Relaxed point defects in FePO4 (C2221)

Each is one defect in a periodic cell, named by the atoms that it adds and removes. Nearby atoms may have rearranged, and its site needn't be the most stable one. Unless it was free, the lattice is the bulk crystal's, which may come from another functional.

One interstitial Li atom (Fe8LiO32P8, net moment 1 μB), relaxed in r2SCAN+U with the lattice free:
49
Lattice="0.0611 -7.188 -7.072 -0.061 -7.188 7.0721 -7.1409 0 -7.0102" pbc="T T T"
Fe -7.09 -5.87 -12.315
O -6.738 -4.805 -10.816
O -6.814 -9.697 -10.431
O -5.825 -7.482 -8.543
O -4.096 -6.074 -7.409
P -5.014 -7.289 -7.255
O -4.139 -8.562 -7.066
O -5.894 -7.113 -6.02
O -2.135 -10.343 -5.687
O -5.725 -14.191 -5.645
Fe -3.718 -9.414 -5.394
Fe -7.151 -5.948 -5.243
Fe -3.383 -2.226 -5.154
O -1.376 -7.003 -4.903
O -4.966 -3.155 -4.862
O -5.128 -10.474 -4.781
O -3.429 -8.153 -4.077
O -6.422 -4.918 -3.869
P -2.357 -7.103 -3.721
P -5.764 -3.55 -3.6
P -5.905 -10.775 -3.492
O -2.962 -1.374 -3.482
O -3.007 -5.765 -3.449
O -3.005 -13.262 -3.139
O -6.76 -9.568 -3.087
O -1.614 -7.587 -2.454
O -4.846 -3.593 -2.385
O -4.945 -11.064 -2.328
Fe -0.141 -8.613 -1.981
Fe -3.581 -12.171 -1.738
Fe -3.581 -5.098 -1.738
Li -3.581 -2.282 -1.738
Fe -7.021 -8.613 -1.495
O -2.217 -11.064 -1.148
O -2.316 -3.593 -1.091
O -5.549 -7.587 -1.022
O -0.402 -9.568 -0.389
O -0.287 -2.509 -0.117
P -1.257 -10.775 0.016
O -4.155 -5.765 -0.027
P -1.398 -3.55 0.124
P -4.805 -7.103 0.245
O -0.363 -11.993 0.268
O -0.74 -4.918 0.393
O -3.733 -8.153 0.601
O -2.034 -10.474 1.305
O -1.268 -7.113 2.544
P -2.148 -7.289 3.779
O -1.337 -7.482 5.067
